Relaxed structures from a DFT study of the etch step (*O)3SiCl + HF(g) + NH3(g) → (*O)3SiF + HCl(g) + NH3(g) (HF replacing Cl, with NH3 as the proton's relay) on α-cristobalite SiO2(101) with 4.9 Cl per nm²

They can include metastable forms, forms that only their symmetry keeps from distorting, and reference structures, such as a clean host or a free molecule. Many lattices were held, and may come from another functional. Learned potentials proposed many of the starting structures, and made any amorphous part.

A slab (8 Cl, 1 F, 12 H, 1 N, 56 O and 32 Si atoms), relaxed in r2SCAN+rVV10 with the first 40 atoms held:
110
Lattice="12.8567 0 0 -2.0524 12.6918 0 0 0 25" pbc="T T F"
H 7.08 2.814 6
H 3.353 5.987 6
H -0.375 9.16 6
H 8.755 12.333 6
H 1.73 0.184 6.474
H 10.859 3.357 6.474
H 7.132 6.53 6.474
H 3.405 9.703 6.474
O 5.86 1.102 7.332
O 2.133 4.275 7.332
O 11.262 7.448 7.332
O 7.535 10.621 7.332
Si 6.589 2.542 7.355
Si 2.862 5.715 7.355
Si -0.866 8.888 7.355
Si 8.264 12.061 7.355
Si 2.254 0.295 7.843
O 9.267 0.518 7.774
Si 11.383 3.467 7.843
O 5.539 3.691 7.774
Si 7.656 6.64 7.843
O 1.812 6.864 7.774
Si 3.929 9.813 7.843
O 10.941 10.037 7.774
O 0 2.816 7.898
O 9.129 5.989 7.898
O 5.402 9.162 7.898
O 1.675 12.335 7.898
Si 5.232 0.017 8.345
O 2.383 1.84 8.29
Si 1.505 3.19 8.345
O 11.512 5.013 8.29
Si 10.634 6.363 8.345
O 7.785 8.186 8.29
Si 6.907 9.536 8.345
O 4.058 11.358 8.29
O 7.806 2.577 8.414
O 4.078 5.75 8.414
O 0.351 8.923 8.414
O 9.481 12.096 8.414
Si 9.103 1.721 8.843
Si 5.376 4.891 8.845
Si 1.649 8.064 8.842
Si 10.778 11.237 8.84
O 10.411 2.672 8.868
O 6.68 5.848 8.866
O 2.953 9.021 8.868
O -0.775 12.194 8.869
O 5.262 0.65 9.832
O 1.548 3.817 9.836
O 10.669 6.992 9.837
O 6.936 10.172 9.833
O 8.9 1.13 10.331
O 5.176 4.285 10.324
O 1.448 7.452 10.321
O 10.577 10.62 10.317
Si 4.797 0.355 11.348
O 9.535 5.193 11.338
Si 10.199 6.665 11.348
O 5.75 8.41 11.337
Si 6.456 9.861 11.343
O 0.389 2.073 11.382
Si 1.088 3.529 11.354
O 2.008 11.608 11.362
O 11.081 0.621 11.74
O 7.349 3.798 11.735
Si 9.583 1.231 11.79
O 3.754 1.49 11.823
Si 5.865 4.424 11.784
O 0.022 4.651 11.812
O 3.605 6.935 11.768
Si 2.132 7.595 11.778
O 9.125 7.772 11.833
O -0.119 10.099 11.764
Si -1.6 10.743 11.776
O 5.389 10.963 11.834
O 6.005 5.975 12.21
O 2.279 9.147 12.199
O -1.461 12.292 12.214
O 6.068 0.396 12.333
Si 12.561 0.938 12.288
O 9.694 2.762 12.3
Si 8.817 4.117 12.311
Si 5.091 7.293 12.292
O 7.725 9.911 12.341
Si 1.363 10.467 12.296
O 2.34 3.601 12.365
O 11.456 6.755 12.359
O 8.717 0.348 12.815
O 4.927 3.657 12.836
Si -0.123 5.895 12.835
O 1.197 6.817 12.835
Si 8.99 9.039 12.83
O 10.325 9.944 12.816
Si 5.274 12.228 12.844
Si 3.616 2.732 12.85
Cl 12.476 1.555 14.224
F 7.128 2.225 14.24
Cl 8.784 4.912 14.173
Cl 5.009 7.952 14.202
Cl 1.274 11.097 14.215
Cl 3.313 2.09 14.734
Cl -0.39 5.239 14.726
Cl 8.705 8.451 14.738
Cl 4.985 11.58 14.736
H 7.902 2.064 14.85
H 9.962 2.156 15.236
N 9.134 1.812 15.712
H 9.27 0.821 15.885
H 9.078 2.282 16.609

A slab (8 Cl, 1 F, 12 H, 1 N, 56 O and 32 Si atoms), relaxed in r2SCAN+rVV10 with the first 40 atoms held:
110
Lattice="12.8567 0 0 -2.0524 12.6918 0 0 0 25" pbc="T T F"
H 7.08 2.814 6
H 3.353 5.987 6
H -0.375 9.16 6
H 8.755 12.333 6
H 1.73 0.184 6.474
H 10.859 3.357 6.474
H 7.132 6.53 6.474
H 3.405 9.703 6.474
O 5.86 1.102 7.332
O 2.133 4.275 7.332
O 11.262 7.448 7.332
O 7.535 10.621 7.332
Si 6.589 2.542 7.355
Si 2.862 5.715 7.355
Si -0.866 8.888 7.355
Si 8.264 12.061 7.355
Si 2.254 0.295 7.843
O 9.267 0.518 7.774
Si 11.383 3.467 7.843
O 5.539 3.691 7.774
Si 7.656 6.64 7.843
O 1.812 6.864 7.774
Si 3.929 9.813 7.843
O 10.941 10.037 7.774
O 0 2.816 7.898
O 9.129 5.989 7.898
O 5.402 9.162 7.898
O 1.675 12.335 7.898
Si 5.232 0.017 8.345
O 2.383 1.84 8.29
Si 1.505 3.19 8.345
O 11.512 5.013 8.29
Si 10.634 6.363 8.345
O 7.785 8.186 8.29
Si 6.907 9.536 8.345
O 4.058 11.358 8.29
O 7.806 2.577 8.414
O 4.078 5.75 8.414
O 0.351 8.923 8.414
O 9.481 12.096 8.414
Si 9.102 1.719 8.841
Si 5.376 4.892 8.837
Si 1.651 8.066 8.842
Si 10.779 11.237 8.843
O 10.407 2.677 8.869
O 6.682 5.845 8.867
O 2.953 9.02 8.867
O -0.778 12.199 8.869
O 5.279 0.658 9.826
O 1.551 3.834 9.828
O 10.678 6.999 9.833
O 6.894 10.132 9.844
O 8.904 1.131 10.328
O 5.184 4.269 10.312
O 1.457 7.461 10.326
O 10.597 10.626 10.326
Si 4.829 0.39 11.354
Si 1.129 3.589 11.36
O 9.536 5.277 11.409
Si 10.217 6.744 11.354
Si 6.438 10.05 11.403
O 1.983 11.67 11.376
O 0.457 2.125 11.454
O 5.712 8.613 11.644
O 11.143 0.663 11.661
O 7.366 3.806 11.74
Si 5.89 4.479 11.748
O 3.645 6.982 11.737
Si 9.627 1.228 11.762
O 3.796 1.576 11.774
O 0.052 4.707 11.805
Si 2.169 7.634 11.769
O 9.152 7.864 11.806
O -0.089 10.108 11.771
Si -1.564 10.758 11.779
O 5.499 11.281 11.771
O 6.069 6.049 12.071
O 9.74 2.789 12.238
O 2.316 9.188 12.176
O -1.413 12.317 12.197
Si 12.599 0.951 12.268
O 2.402 3.702 12.341
Si 8.845 4.122 12.275
O 7.802 10.073 12.293
Si 1.391 10.5 12.299
O 6.048 0.433 12.375
O 11.486 6.822 12.352
Si 5.105 7.319 12.357
Si 3.662 2.801 12.813
O 4.979 3.736 12.85
Si -0.092 5.957 12.821
O 1.236 6.863 12.841
Si 8.995 9.136 12.801
O 10.368 9.986 12.848
O 8.842 0.409 12.879
Si 5.291 12.389 13.069
Cl 12.426 1.496 14.241
Cl 8.732 4.755 14.229
Cl 1.303 11.092 14.232
F 7.111 0.82 14.422
Cl 4.926 7.49 14.366
Cl 5.169 10.867 14.498
Cl 3.33 2.132 14.689
Cl -0.393 5.28 14.707
Cl 8.628 8.482 14.68
H 10.042 1.224 15.027
H 8.33 1.289 15.048
H 9.293 2.691 15.213
N 9.246 1.697 15.458
H 9.279 1.585 16.467

A slab (8 Cl, 1 F, 12 H, 1 N, 56 O and 32 Si atoms), relaxed in r2SCAN+rVV10 with the first 40 atoms held:
110
Lattice="12.8567 0 0 -2.0524 12.6918 0 0 0 25" pbc="T T F"
H 7.08 2.814 6
H 3.353 5.987 6
H -0.375 9.16 6
H 8.755 12.333 6
H 1.73 0.184 6.474
H 10.859 3.357 6.474
H 7.132 6.53 6.474
H 3.405 9.703 6.474
O 5.86 1.102 7.332
O 2.133 4.275 7.332
O 11.262 7.448 7.332
O 7.535 10.621 7.332
Si 6.589 2.542 7.355
Si 2.862 5.715 7.355
Si -0.866 8.888 7.355
Si 8.264 12.061 7.355
Si 2.254 0.295 7.843
O 9.267 0.518 7.774
Si 11.383 3.467 7.843
O 5.539 3.691 7.774
Si 7.656 6.64 7.843
O 1.812 6.864 7.774
Si 3.929 9.813 7.843
O 10.941 10.037 7.774
O 0 2.816 7.898
O 9.129 5.989 7.898
O 5.402 9.162 7.898
O 1.675 12.335 7.898
Si 5.232 0.017 8.345
O 2.383 1.84 8.29
Si 1.505 3.19 8.345
O 11.512 5.013 8.29
Si 10.634 6.363 8.345
O 7.785 8.186 8.29
Si 6.907 9.536 8.345
O 4.058 11.358 8.29
O 7.806 2.577 8.414
O 4.078 5.75 8.414
O 0.351 8.923 8.414
O 9.481 12.096 8.414
Si 9.102 1.719 8.838
Si 5.377 4.891 8.84
Si 1.651 8.066 8.841
Si 10.78 11.238 8.843
O 10.408 2.676 8.868
O 6.681 5.847 8.866
O 2.953 9.021 8.867
O -0.778 12.2 8.869
O 5.278 0.661 9.824
O 1.55 3.834 9.827
O 10.672 6.993 9.836
O 6.888 10.14 9.843
O 8.907 1.11 10.314
O 5.196 4.273 10.318
O 1.457 7.46 10.324
O 10.606 10.632 10.331
Si 4.822 0.397 11.35
Si 1.141 3.608 11.366
Si 10.222 6.75 11.364
Si 6.436 10.05 11.402
O 1.973 11.68 11.371
O 0.475 2.144 11.486
O 9.539 5.292 11.452
O 11.167 0.657 11.626
O 5.727 8.606 11.639
Si 9.653 1.231 11.734
O 7.386 3.807 11.74
O 3.653 6.984 11.722
O 3.794 1.583 11.774
Si 5.912 4.473 11.754
O 0.068 4.73 11.806
Si 2.178 7.638 11.761
O 9.165 7.886 11.805
O -0.088 10.108 11.79
Si -1.557 10.771 11.785
O 5.478 11.262 11.79
O 6.074 6.046 12.086
O 9.775 2.791 12.175
O 2.332 9.196 12.155
O -1.395 12.329 12.202
Si 12.606 0.957 12.266
O 2.425 3.73 12.332
Si 8.864 4.111 12.305
O 11.502 6.848 12.348
O 7.801 10.089 12.291
Si 1.4 10.501 12.295
O 6.044 0.431 12.369
Si 5.11 7.316 12.352
O 8.875 0.394 12.844
Si 3.671 2.813 12.81
Si -0.082 5.977 12.824
O 1.249 6.882 12.846
Si 8.998 9.154 12.796
O 5 3.726 12.854
O 10.363 10.015 12.858
Si 5.31 12.419 13.043
Cl 12.372 1.486 14.242
Cl 1.348 11.083 14.235
Cl 8.756 4.64 14.266
F 7.152 0.879 14.37
Cl 4.909 7.522 14.357
Cl 5.284 10.925 14.547
Cl 3.314 2.143 14.683
Cl -0.384 5.301 14.706
Cl 8.618 8.508 14.68
H 10.113 1.008 15.109
H 8.396 0.875 15.163
N 9.33 0.619 15.641
H 7.319 12.29 15.595
H 9.367 0.929 16.607

A slab (8 Cl, 1 F, 12 H, 1 N, 56 O and 32 Si atoms), relaxed in r2SCAN+rVV10 with the first 40 atoms held:
110
Lattice="12.8567 0 0 -2.0524 12.6918 0 0 0 25" pbc="T T F"
H 7.08 2.814 6
H 3.353 5.987 6
H -0.375 9.16 6
H 8.755 12.333 6
H 1.73 0.184 6.474
H 10.859 3.357 6.474
H 7.132 6.53 6.474
H 3.405 9.703 6.474
O 5.86 1.102 7.332
O 2.133 4.275 7.332
O 11.262 7.448 7.332
O 7.535 10.621 7.332
Si 6.589 2.542 7.355
Si 2.862 5.715 7.355
Si -0.866 8.888 7.355
Si 8.264 12.061 7.355
Si 2.254 0.295 7.843
O 9.267 0.518 7.774
Si 11.383 3.467 7.843
O 5.539 3.691 7.774
Si 7.656 6.64 7.843
O 1.812 6.864 7.774
Si 3.929 9.813 7.843
O 10.941 10.037 7.774
O 0 2.816 7.898
O 9.129 5.989 7.898
O 5.402 9.162 7.898
O 1.675 12.335 7.898
Si 5.232 0.017 8.345
O 2.383 1.84 8.29
Si 1.505 3.19 8.345
O 11.512 5.013 8.29
Si 10.634 6.363 8.345
O 7.785 8.186 8.29
Si 6.907 9.536 8.345
O 4.058 11.358 8.29
O 7.806 2.577 8.414
O 4.078 5.75 8.414
O 0.351 8.923 8.414
O 9.481 12.096 8.414
Si 9.105 1.718 8.84
Si 5.376 4.894 8.841
Si 1.649 8.064 8.841
O 10.406 2.677 8.869
O 6.682 5.846 8.868
O 2.953 9.02 8.868
Si 10.779 11.237 8.851
O -0.772 12.193 8.865
O 5.267 0.657 9.831
O 1.533 3.829 9.833
O 10.672 6.973 9.838
O 6.935 10.17 9.835
O 8.907 1.102 10.318
O 5.174 4.292 10.324
O 1.445 7.445 10.315
O 10.587 10.653 10.34
Si 4.757 0.37 11.334
O 0.319 2.079 11.319
Si 1.028 3.531 11.338
O 1.993 11.614 11.339
O 9.431 5.305 11.434
Si 10.172 6.741 11.352
O 5.718 8.445 11.356
Si 6.458 9.882 11.351
O 9.129 7.897 11.743
O 11.044 0.611 11.811
Si 9.574 1.263 11.78
O 3.708 1.508 11.785
O 7.308 3.779 11.798
Si 5.832 4.442 11.79
O -0.022 4.668 11.805
O 3.594 6.94 11.781
Si 2.117 7.596 11.776
O -0.135 10.142 11.817
Si -1.619 10.787 11.82
O 5.408 11.023 11.815
O 9.723 2.823 12.181
O 5.985 5.99 12.224
O 2.264 9.153 12.177
Si 12.533 0.981 12.322
Si 8.795 4.129 12.316
Si 5.073 7.318 12.308
Si 1.364 10.482 12.3
O -1.481 12.338 12.257
O 6 0.428 12.362
O 2.278 3.596 12.363
O 11.432 6.795 12.36
O 7.697 9.939 12.371
O 8.586 0.548 12.836
Si 3.562 2.738 12.826
O 4.885 3.66 12.83
Si -0.157 5.916 12.829
O 1.178 6.819 12.827
Si 8.977 9.082 12.849
O 10.317 9.971 12.848
Si 5.245 12.277 12.805
Cl 12.535 1.783 14.174
Cl 4.991 7.99 14.213
Cl 1.393 11.118 14.219
Cl 8.717 4.624 14.289
F 5.016 11.815 14.296
Cl 3.314 2.074 14.714
Cl -0.442 5.291 14.726
Cl 8.713 8.235 14.652
Cl 8.608 11.688 15.122
H 9.051 1.954 15.182
H 9.724 0.22 15.475
H 7.994 0.784 15.691
N 8.939 1.146 15.789
H 9.094 1.429 16.751

A slab (8 Cl, 1 F, 12 H, 1 N, 56 O and 32 Si atoms), relaxed in r2SCAN+rVV10 with the first 40 atoms held:
110
Lattice="12.8567 0 0 -2.0524 12.6918 0 0 0 25" pbc="T T F"
H 7.08 2.814 6
H 3.353 5.987 6
H -0.375 9.16 6
H 8.755 12.333 6
H 1.73 0.184 6.474
H 10.859 3.357 6.474
H 7.132 6.53 6.474
H 3.405 9.703 6.474
O 5.86 1.102 7.332
O 2.133 4.275 7.332
O 11.262 7.448 7.332
O 7.535 10.621 7.332
Si 6.589 2.542 7.355
Si 2.862 5.715 7.355
Si -0.866 8.888 7.355
Si 8.264 12.061 7.355
Si 2.254 0.295 7.843
O 9.267 0.518 7.774
Si 11.383 3.467 7.843
O 5.539 3.691 7.774
Si 7.656 6.64 7.843
O 1.812 6.864 7.774
Si 3.929 9.813 7.843
O 10.941 10.037 7.774
O 0 2.816 7.898
O 9.129 5.989 7.898
O 5.402 9.162 7.898
O 1.675 12.335 7.898
Si 5.232 0.017 8.345
O 2.383 1.84 8.29
Si 1.505 3.19 8.345
O 11.512 5.013 8.29
Si 10.634 6.363 8.345
O 7.785 8.186 8.29
Si 6.907 9.536 8.345
O 4.058 11.358 8.29
O 7.806 2.577 8.414
O 4.078 5.75 8.414
O 0.351 8.923 8.414
O 9.481 12.096 8.414
Si 9.103 1.721 8.843
Si 5.376 4.891 8.845
Si 1.649 8.064 8.842
Si 10.779 11.238 8.84
O 10.41 2.673 8.868
O 6.68 5.848 8.867
O 2.953 9.021 8.868
O -0.775 12.195 8.869
O 5.261 0.65 9.832
O 1.547 3.816 9.836
O 10.669 6.99 9.838
O 6.937 10.172 9.833
O 8.9 1.129 10.33
O 5.178 4.284 10.324
O 1.449 7.453 10.321
O 10.578 10.621 10.317
Si 4.792 0.362 11.348
Si 10.196 6.673 11.349
O 5.744 8.42 11.345
Si 6.452 9.87 11.344
O 0.379 2.083 11.389
Si 1.084 3.536 11.355
O 9.527 5.204 11.351
O 2.002 11.615 11.367
O 11.078 0.62 11.743
O 7.347 3.796 11.745
Si 9.583 1.235 11.789
O 3.75 1.501 11.819
Si 5.864 4.427 11.784
O 0.021 4.664 11.805
O 3.605 6.938 11.77
Si 2.132 7.599 11.779
O 9.125 7.787 11.825
O -0.121 10.101 11.769
Si -1.6 10.748 11.777
O 5.387 10.978 11.823
O 6.008 5.981 12.202
O 2.28 9.152 12.195
O -1.458 12.3 12.208
O 6.061 0.404 12.336
Si 12.557 0.942 12.292
O 9.696 2.767 12.292
Si 8.816 4.119 12.318
Si 5.091 7.296 12.294
O 7.72 9.92 12.345
Si 1.361 10.471 12.299
O 2.335 3.609 12.367
O 11.454 6.765 12.361
O 8.712 0.358 12.816
Si 3.612 2.74 12.85
O 4.923 3.667 12.838
Si -0.124 5.904 12.833
O 1.196 6.825 12.837
Si 8.987 9.048 12.828
O 10.319 9.957 12.819
Si 5.268 12.237 12.842
Cl 12.466 1.544 14.232
Cl 8.779 4.893 14.188
Cl 5.009 7.941 14.209
Cl 1.274 11.091 14.221
F 7.118 2.188 14.286
Cl 3.312 2.091 14.732
Cl -0.39 5.239 14.721
Cl 8.703 8.449 14.733
Cl 4.988 11.572 14.729
H 7.898 2.018 14.885
H 9.924 2.286 15.417
H 9.404 0.747 15.618
N 9.14 1.721 15.728
H 9.005 1.897 16.718

A slab (8 Cl, 1 F, 12 H, 1 N, 56 O and 32 Si atoms), relaxed in r2SCAN+rVV10 with the first 40 atoms held:
110
Lattice="12.8567 0 0 -2.0524 12.6918 0 0 0 25" pbc="T T F"
H 7.08 2.814 6
H 3.353 5.987 6
H -0.375 9.16 6
H 8.755 12.333 6
H 1.73 0.184 6.474
H 10.859 3.357 6.474
H 7.132 6.53 6.474
H 3.405 9.703 6.474
O 5.86 1.102 7.332
O 2.133 4.275 7.332
O 11.262 7.448 7.332
O 7.535 10.621 7.332
Si 6.589 2.542 7.355
Si 2.862 5.715 7.355
Si -0.866 8.888 7.355
Si 8.264 12.061 7.355
Si 2.254 0.295 7.843
O 9.267 0.518 7.774
Si 11.383 3.467 7.843
O 5.539 3.691 7.774
Si 7.656 6.64 7.843
O 1.812 6.864 7.774
Si 3.929 9.813 7.843
O 10.941 10.037 7.774
O 0 2.816 7.898
O 9.129 5.989 7.898
O 5.402 9.162 7.898
O 1.675 12.335 7.898
Si 5.232 0.017 8.345
O 2.383 1.84 8.29
Si 1.505 3.19 8.345
O 11.512 5.013 8.29
Si 10.634 6.363 8.345
O 7.785 8.186 8.29
Si 6.907 9.536 8.345
O 4.058 11.358 8.29
O 7.806 2.577 8.414
O 4.078 5.75 8.414
O 0.351 8.923 8.414
O 9.481 12.096 8.414
Si 9.103 1.719 8.845
Si 5.377 4.891 8.844
Si 1.649 8.065 8.841
Si 10.779 11.238 8.842
O 10.409 2.673 8.867
O 6.68 5.848 8.869
O 2.953 9.02 8.868
O -0.774 12.194 8.868
O 5.27 0.646 9.833
O 1.546 3.825 9.833
O 10.669 6.992 9.837
O 6.931 10.169 9.835
O 8.9 1.123 10.327
O 5.177 4.285 10.328
O 1.448 7.453 10.32
O 10.582 10.623 10.319
Si 1.074 3.532 11.346
O 9.51 5.209 11.336
Si 10.189 6.674 11.346
Si 6.449 9.877 11.349
Si 4.809 0.356 11.351
O 0.388 2.073 11.37
O 5.742 8.423 11.358
O 2.013 11.614 11.374
O 11.083 0.616 11.727
Si 9.587 1.229 11.789
O 3.763 1.502 11.806
O 7.342 3.796 11.768
Si 5.865 4.431 11.784
O 0.013 4.655 11.811
O 3.601 6.936 11.773
Si 2.126 7.597 11.778
O 9.123 7.791 11.822
O -0.118 10.108 11.772
Si -1.599 10.755 11.78
O 5.38 10.979 11.83
O 5.999 5.98 12.219
O 2.276 9.148 12.201
O -1.457 12.304 12.216
O 6.067 0.412 12.349
Si 12.555 0.947 12.292
O 9.706 2.77 12.26
Si 8.826 4.113 12.313
Si 5.083 7.299 12.298
O 7.719 9.923 12.345
Si 1.363 10.471 12.303
O 2.334 3.611 12.353
O 11.445 6.756 12.361
O 8.716 0.353 12.807
Si 3.606 2.74 12.825
Si -0.132 5.898 12.836
O 1.19 6.818 12.832
Si 8.988 9.053 12.827
O 10.322 9.956 12.819
O 4.919 3.674 12.852
Si 5.277 12.237 12.859
Cl 12.454 1.582 14.21
Cl 8.824 4.909 14.177
Cl 4.997 7.926 14.223
Cl 1.279 11.093 14.226
F 7.285 2.167 14.294
Cl 3.295 2.085 14.714
Cl -0.386 5.248 14.728
Cl 8.705 8.447 14.731
Cl 4.978 11.568 14.735
H 6.8 2.755 14.94
H 5.436 4.285 15.34
N 6.067 3.707 15.885
H 6.706 4.322 16.375
H 5.508 3.215 16.572

A slab (8 Cl, 1 F, 12 H, 1 N, 56 O and 32 Si atoms), relaxed in r2SCAN+rVV10 with the first 40 atoms held:
110
Lattice="12.8567 0 0 -2.0524 12.6918 0 0 0 25" pbc="T T F"
H 7.08 2.814 6
H 3.353 5.987 6
H -0.375 9.16 6
H 8.755 12.333 6
H 1.73 0.184 6.474
H 10.859 3.357 6.474
H 7.132 6.53 6.474
H 3.405 9.703 6.474
O 5.86 1.102 7.332
O 2.133 4.275 7.332
O 11.262 7.448 7.332
O 7.535 10.621 7.332
Si 6.589 2.542 7.355
Si 2.862 5.715 7.355
Si -0.866 8.888 7.355
Si 8.264 12.061 7.355
Si 2.254 0.295 7.843
O 9.267 0.518 7.774
Si 11.383 3.467 7.843
O 5.539 3.691 7.774
Si 7.656 6.64 7.843
O 1.812 6.864 7.774
Si 3.929 9.813 7.843
O 10.941 10.037 7.774
O 0 2.816 7.898
O 9.129 5.989 7.898
O 5.402 9.162 7.898
O 1.675 12.335 7.898
Si 5.232 0.017 8.345
O 2.383 1.84 8.29
Si 1.505 3.19 8.345
O 11.512 5.013 8.29
Si 10.634 6.363 8.345
O 7.785 8.186 8.29
Si 6.907 9.536 8.345
O 4.058 11.358 8.29
O 7.806 2.577 8.414
O 4.078 5.75 8.414
O 0.351 8.923 8.414
O 9.481 12.096 8.414
Si 9.104 1.72 8.844
Si 5.377 4.891 8.845
Si 1.649 8.065 8.841
Si 10.779 11.238 8.841
O 10.41 2.673 8.867
O 6.68 5.848 8.867
O 2.953 9.021 8.869
O -0.774 12.194 8.869
O 5.262 0.651 9.832
O 1.545 3.82 9.835
O 10.667 6.988 9.838
O 6.93 10.172 9.834
O 8.901 1.123 10.326
O 5.18 4.286 10.328
O 1.448 7.454 10.32
O 10.582 10.624 10.319
Si 4.798 0.352 11.346
O 5.75 8.406 11.338
Si 6.45 9.861 11.344
O 0.394 2.073 11.387
Si 1.078 3.532 11.351
O 9.53 5.198 11.353
Si 10.195 6.668 11.35
O 2.003 11.609 11.36
O 11.089 0.615 11.724
O 7.353 3.798 11.749
Si 9.591 1.225 11.785
O 3.753 1.488 11.824
Si 5.873 4.425 11.785
O 0.018 4.656 11.814
O 3.603 6.935 11.768
Si 2.13 7.595 11.778
O 9.125 7.781 11.827
O -0.123 10.101 11.778
Si -1.603 10.752 11.782
O 5.371 10.95 11.838
O 6.002 5.974 12.219
O 2.277 9.148 12.2
O -1.456 12.299 12.222
O 6.064 0.393 12.336
Si 12.556 0.943 12.299
O 9.701 2.759 12.275
Si 8.826 4.109 12.326
Si 5.088 7.292 12.292
O 7.718 9.912 12.343
Si 1.361 10.468 12.295
O 2.341 3.613 12.355
O 11.455 6.764 12.359
O 8.727 0.324 12.791
Si 3.613 2.743 12.828
O 4.93 3.657 12.841
Si -0.127 5.9 12.837
O 1.197 6.818 12.835
Si 8.986 9.044 12.828
O 10.317 9.953 12.819
Si 5.279 12.228 12.837
Cl 12.441 1.567 14.222
F 7.243 2.197 14.159
Cl 8.798 4.892 14.19
Cl 5 7.952 14.205
Cl 1.286 11.104 14.217
Cl 3.286 2.103 14.726
Cl -0.391 5.252 14.729
Cl 8.699 8.447 14.734
Cl 4.977 11.587 14.736
H 6.918 2.11 15.101
H 5.482 1.419 16.396
N 6.379 1.881 16.498
H 6.989 1.267 17.025
H 6.234 2.728 17.036

A slab (8 Cl, 1 F, 12 H, 1 N, 56 O and 32 Si atoms), relaxed in r2SCAN+rVV10 with the first 40 atoms held:
110
Lattice="12.8567 0 0 -2.0524 12.6918 0 0 0 25" pbc="T T F"
H 7.08 2.814 6
H 3.353 5.987 6
H -0.375 9.16 6
H 8.755 12.333 6
H 1.73 0.184 6.474
H 10.859 3.357 6.474
H 7.132 6.53 6.474
H 3.405 9.703 6.474
O 5.86 1.102 7.332
O 2.133 4.275 7.332
O 11.262 7.448 7.332
O 7.535 10.621 7.332
Si 6.589 2.542 7.355
Si 2.862 5.715 7.355
Si -0.866 8.888 7.355
Si 8.264 12.061 7.355
Si 2.254 0.295 7.843
O 9.267 0.518 7.774
Si 11.383 3.467 7.843
O 5.539 3.691 7.774
Si 7.656 6.64 7.843
O 1.812 6.864 7.774
Si 3.929 9.813 7.843
O 10.941 10.037 7.774
O 0 2.816 7.898
O 9.129 5.989 7.898
O 5.402 9.162 7.898
O 1.675 12.335 7.898
Si 5.232 0.017 8.345
O 2.383 1.84 8.29
Si 1.505 3.19 8.345
O 11.512 5.013 8.29
Si 10.634 6.363 8.345
O 7.785 8.186 8.29
Si 6.907 9.536 8.345
O 4.058 11.358 8.29
O 7.806 2.577 8.414
O 4.078 5.75 8.414
O 0.351 8.923 8.414
O 9.481 12.096 8.414
Si 9.103 1.721 8.843
Si 5.376 4.891 8.845
Si 1.649 8.065 8.842
Si 10.779 11.238 8.84
O 10.41 2.673 8.868
O 6.68 5.848 8.867
O 2.953 9.021 8.868
O -0.775 12.194 8.869
O 5.261 0.65 9.832
O 1.547 3.817 9.836
O 10.669 6.99 9.838
O 6.938 10.17 9.834
O 8.901 1.128 10.33
O 5.178 4.283 10.324
O 1.449 7.453 10.321
O 10.577 10.622 10.317
Si 4.794 0.359 11.349
O 9.526 5.201 11.346
Si 10.195 6.67 11.349
O 5.748 8.417 11.348
Si 6.454 9.867 11.345
O 0.386 2.077 11.385
Si 1.086 3.532 11.354
O 2.007 11.611 11.366
O 11.081 0.618 11.739
O 7.347 3.792 11.744
Si 9.585 1.233 11.789
O 3.75 1.495 11.821
Si 5.865 4.423 11.784
O 0.02 4.656 11.81
O 3.606 6.937 11.768
Si 2.133 7.597 11.779
O 9.125 7.782 11.828
O -0.119 10.1 11.764
Si -1.599 10.745 11.776
O 5.388 10.975 11.824
O 6.008 5.977 12.204
O 2.279 9.149 12.199
O -1.458 12.296 12.212
O 6.065 0.403 12.333
Si 12.559 0.939 12.29
O 9.697 2.765 12.292
Si 8.816 4.116 12.316
Si 5.091 7.292 12.295
O 7.723 9.919 12.345
Si 1.362 10.469 12.298
O 2.338 3.606 12.364
O 11.453 6.759 12.361
O 8.716 0.353 12.815
Si 3.613 2.736 12.85
O 4.925 3.66 12.838
Si -0.124 5.899 12.834
O 1.196 6.819 12.834
Si 8.989 9.046 12.829
O 10.323 9.951 12.818
Si 5.271 12.234 12.841
Cl 12.465 1.55 14.226
Cl 8.78 4.895 14.184
Cl 5.007 7.936 14.211
Cl 1.27 11.094 14.219
F 7.124 2.184 14.283
Cl 3.307 2.091 14.732
Cl -0.387 5.242 14.725
Cl 8.705 8.448 14.735
Cl 4.987 11.57 14.728
H 7.907 2.009 14.879
H 9.918 2.305 15.453
H 9.436 0.743 15.551
N 9.145 1.702 15.718
H 8.993 1.81 16.715
